Relaxed structures: Fm-3m Pt(111) on P63/mmc Zr(0001)

4 cells of Pt(111) on 3 of Zr(0001), with [1-10] along [1-100]; the film is strained by +0.7% and +0.7% in the plane and −0.8% along its normal. The learned potential PET-MAD placed the film on the substrate, for up to three pairs of terminations. DFT then relaxed up to 6 Å on each side of the interface, with the rest of the substrate held and the rest of the film rigid, and the same atoms of each slab alone.

The interface (Pt24Zr15), relaxed in r2SCAN+rVV10:
39
Lattice="0 5.6055 0 -4.8545 -2.8027 0 0 0 38.4" pbc="T T F"
Zr -3.248 -1.869 7.307
Zr -1.63 0.934 7.307
Zr -0.012 3.737 7.307
Zr -4.854 -0.936 9.734
Zr -3.236 1.866 9.734
Zr -1.617 4.669 9.734
Zr -3.236 -1.868 12.342
Zr -1.618 0.934 12.342
Zr 0 3.737 12.342
Zr -3.242 1.781 14.913
Zr -0.005 1.784 14.939
Zr -1.617 4.587 14.943
Zr -3.254 3.545 17.449
Zr -4.827 0.847 17.471
Zr -1.642 0.825 17.474
Pt -0.531 0.018 19.693
Pt -3.074 1.493 19.698
Pt -3.019 -1.222 19.821
Pt -0.703 2.779 19.763
Pt -4.664 -1.346 22.082
Pt -2.211 0.097 22.093
Pt -4.673 1.436 22.082
Pt -2.265 2.879 22.084
Pt -3.846 0.066 24.346
Pt -3.855 2.867 24.345
Pt -1.425 4.276 24.345
Pt -1.417 1.482 24.35
Pt -3.023 -1.303 26.571
Pt -0.596 0.099 26.571
Pt -3.023 1.5 26.571
Pt -0.596 2.901 26.571
Pt -4.639 -1.301 28.8
Pt -2.212 0.1 28.8
Pt -4.639 1.502 28.8
Pt -2.212 2.903 28.8
Pt -3.828 0.104 31.069
Pt -1.401 1.506 31.069
Pt -3.828 2.907 31.069
Pt -1.401 4.308 31.069

The strained slab of Fm-3m Pt(111) alone (Pt24), relaxed in r2SCAN+rVV10:
24
Lattice="0 5.6055 0 -4.8545 -2.8027 0 0 0 25.6" pbc="T T F"
Pt -3.081 -1.533 7.199
Pt -0.653 -0.131 7.199
Pt -3.081 1.27 7.199
Pt -0.653 2.671 7.199
Pt -4.692 -1.523 9.471
Pt -2.264 -0.122 9.471
Pt -4.692 1.28 9.471
Pt -2.264 2.681 9.471
Pt -3.862 -0.087 11.696
Pt -1.435 1.315 11.696
Pt -3.862 2.716 11.696
Pt -1.435 4.117 11.696
Pt -3.048 -1.48 13.913
Pt -0.621 -0.079 13.913
Pt -3.048 1.322 13.913
Pt -0.621 2.724 13.913
Pt -4.664 -1.479 16.142
Pt -2.237 -0.077 16.142
Pt -4.664 1.324 16.142
Pt -2.237 2.725 16.142
Pt -3.853 -0.073 18.411
Pt -1.426 1.328 18.411
Pt -3.853 2.729 18.411
Pt -1.426 4.131 18.411
